Relaxed structures: ZnSe/MgS0.9375Te0.0625 on ZnSe(001)

Each layer is strained to the substrate's lattice, and an alloy is one quasirandom cell.

A superlattice of the two layers (Mg24S23Se24TeZn24), relaxed in r2SCAN:
96
Lattice="7.9861 0 0 0 7.9861 0 0 0 34.2441" pbc="T T T"
Zn 0 4.014 0.681
Zn 3.993 3.998 0.65
Zn 0 7.966 0.681
Zn 3.993 7.981 0.65
Se 2.005 3.999 2.086
Se 5.981 3.999 2.086
Se 2.005 7.98 2.086
Se 5.981 7.98 2.086
Zn 2 1.996 3.501
Zn 5.986 1.996 3.501
Zn 2.003 5.989 3.51
Zn 5.983 5.989 3.51
Se 0 1.996 4.918
Se 3.993 1.996 4.925
Se 0 5.989 4.923
Se 3.993 5.989 4.936
Zn 0 0.001 6.344
Zn 0 3.992 6.344
Zn 3.993 0.003 6.352
Zn 3.993 3.99 6.352
Se 1.994 0.001 7.766
Se 5.992 0.001 7.766
Se 1.994 3.992 7.766
Se 5.992 3.992 7.766
Zn 1.995 1.996 9.187
Zn 5.991 1.996 9.187
Zn 1.996 5.989 9.185
Zn 5.99 5.989 9.185
Se 0 1.997 10.607
Se 3.993 1.997 10.604
Se 0 5.99 10.605
Se 3.993 5.99 10.605
Zn 0 0 12.026
Zn 3.993 0.001 12.026
Zn 0 3.994 12.026
Zn 3.993 3.992 12.026
Se 1.996 0.001 13.446
Se 5.99 0.001 13.446
Se 1.996 3.992 13.446
Se 5.99 3.992 13.446
Zn 1.994 1.997 14.87
Zn 5.992 1.997 14.87
Zn 2 5.99 14.869
Zn 5.986 5.99 14.869
Se 0 1.997 16.3
Se 3.993 1.997 16.293
Se 0 5.99 16.291
Se 3.993 5.99 16.287
Mg 0 3.997 17.865
Mg 3.993 3.996 17.86
Mg 0 7.982 17.865
Mg 3.993 7.983 17.86
S 2.002 4.002 19.282
S 5.984 4.002 19.282
S 2.002 7.977 19.282
S 5.984 7.977 19.282
Mg 2.015 1.997 20.683
Mg 5.971 1.997 20.683
Mg 2.002 5.99 20.714
Mg 5.984 5.99 20.714
S 0 1.997 22.053
S 3.993 1.997 22.122
S 0 5.99 22.126
S 3.993 5.99 22.144
Mg 0 0.038 23.495
Mg 0 3.955 23.495
Mg 3.993 0.007 23.557
Mg 3.993 3.986 23.557
S 1.966 0.044 24.939
S 6.02 0.044 24.939
S 1.966 3.949 24.939
S 6.02 3.949 24.939
Mg 1.834 5.99 26.272
Mg 6.152 5.99 26.272
Mg 1.993 1.997 26.443
Mg 5.993 1.997 26.443
S 0 1.996 27.875
S 3.993 1.997 27.88
S 0 5.99 27.87
Te 3.993 5.99 27.876
Mg 0 0.004 29.309
Mg 0 3.989 29.309
Mg 3.993 0.163 29.481
Mg 3.993 3.83 29.481
S 1.952 0.03 30.811
S 6.034 0.03 30.811
S 1.952 3.963 30.811
S 6.034 3.963 30.811
Mg 1.99 5.99 32.193
Mg 5.996 5.99 32.193
Mg 1.958 1.997 32.257
Mg 6.028 1.997 32.257
S 3.993 1.997 33.617
S 0 5.99 33.62
S 3.993 5.99 33.599
S 0 1.997 33.689
